Relaxed surfaces of MgHfSc2 (Pmmn)

Miller indices refer to the conventional cell with roughly a = 6.5 Å, b = 5.2 Å, c = 5.6 Å. A slab's termination, or an adsorbate's site, needn't be the most stable one. Unless it was free, the lattice is the bulk crystal's, which may come from another functional.

A (010) slab (4 Hf, 4 Mg and 8 Sc atoms, net moment 11.8 μB), relaxed in r2SCAN:
16
Lattice="5.5688 0 0 0 6.3931 0 0 0 22.8272" pbc="T T F"
Mg 3.705 4.795 7.474
Sc 0.924 0.081 7.551
Sc 0.924 3.115 7.551
Hf 3.657 1.598 7.7
Hf 1.914 4.795 9.981
Sc 4.646 3.199 10.103
Sc 4.646 6.39 10.103
Mg 1.87 1.598 10.151
Sc 0.923 0.003 12.724
Sc 0.923 3.194 12.724
Mg 3.699 4.795 12.676
Hf 3.655 1.598 12.846
Hf 1.912 4.795 15.127
Sc 4.645 3.278 15.276
Sc 4.645 6.312 15.276
Mg 1.864 1.598 15.353

A (010) slab with O added as an adsorbate (8 Hf, 8 Mg, 1 O and 16 Sc atoms, net moment 20.6 μB), relaxed in r2SCAN with the first 16 atoms held:
33
Lattice="5.5688 6.3931 0 -5.5688 6.3931 0 0 0 22.8272" pbc="T T F"
Mg -1.864 4.795 6.224
Mg 3.705 4.795 6.224
Sc 0.924 3.115 6.301
Sc -4.645 6.474 6.301
Sc 0.924 6.474 6.301
Sc 0.924 9.508 6.301
Hf -1.912 7.991 6.45
Hf 3.657 7.991 6.45
Hf -3.655 4.795 8.731
Hf 1.914 4.795 8.731
Sc -0.923 3.199 8.853
Sc -0.923 6.39 8.853
Sc 4.646 6.39 8.853
Mg -3.699 7.991 8.901
Mg 1.87 7.991 8.901
Sc -0.923 9.592 8.853
Mg -1.858 4.795 11.409
Mg 3.667 4.795 11.43
Sc -4.652 6.394 11.446
Sc 0.917 9.589 11.446
Sc 0.929 3.196 11.512
Sc 0.929 6.394 11.512
Hf -1.909 7.991 11.58
Hf 3.66 7.991 11.58
Hf -3.645 4.795 13.839
Sc -0.968 3.27 14.029
Sc -0.968 6.32 14.029
Hf 1.853 4.794 14.061
Sc 4.713 6.362 14.079
Mg -3.719 7.987 14.069
Mg 1.85 7.996 14.069
Sc -0.856 9.621 14.079
O 3.683 4.795 14.817

A (010) slab with O added as an adsorbate (8 Hf, 8 Mg, 1 O and 16 Sc atoms, net moment 21.6 μB), relaxed in r2SCAN with the first 16 atoms held:
33
Lattice="5.5688 6.3931 0 -5.5688 6.3931 0 0 0 22.8272" pbc="T T F"
Mg -1.864 4.795 6.224
Mg 3.705 4.795 6.224
Sc 0.924 3.115 6.301
Sc -4.645 6.474 6.301
Sc 0.924 6.474 6.301
Sc 0.924 9.508 6.301
Hf -1.912 7.991 6.45
Hf 3.657 7.991 6.45
Hf -3.655 4.795 8.731
Hf 1.914 4.795 8.731
Sc -0.923 3.199 8.853
Sc -0.923 6.39 8.853
Sc 4.646 6.39 8.853
Mg -3.699 7.991 8.901
Mg 1.87 7.991 8.901
Sc -0.923 9.592 8.853
Sc 0.911 3.2 11.444
Mg -1.901 4.795 11.433
Sc 0.91 6.39 11.444
Mg 3.704 4.795 11.465
Sc -4.637 6.404 11.486
Sc 0.932 9.578 11.486
Hf -1.913 8.017 11.578
Hf 3.656 7.966 11.578
Hf 1.84 4.795 13.862
Sc -0.938 3.255 14
Hf -3.772 4.794 14.028
Sc -0.938 6.335 13.999
Mg -3.735 8.016 14.059
Mg 1.835 7.966 14.059
Sc 4.6 6.321 14.154
Sc -0.968 9.662 14.153
O 0.077 11.188 14.996
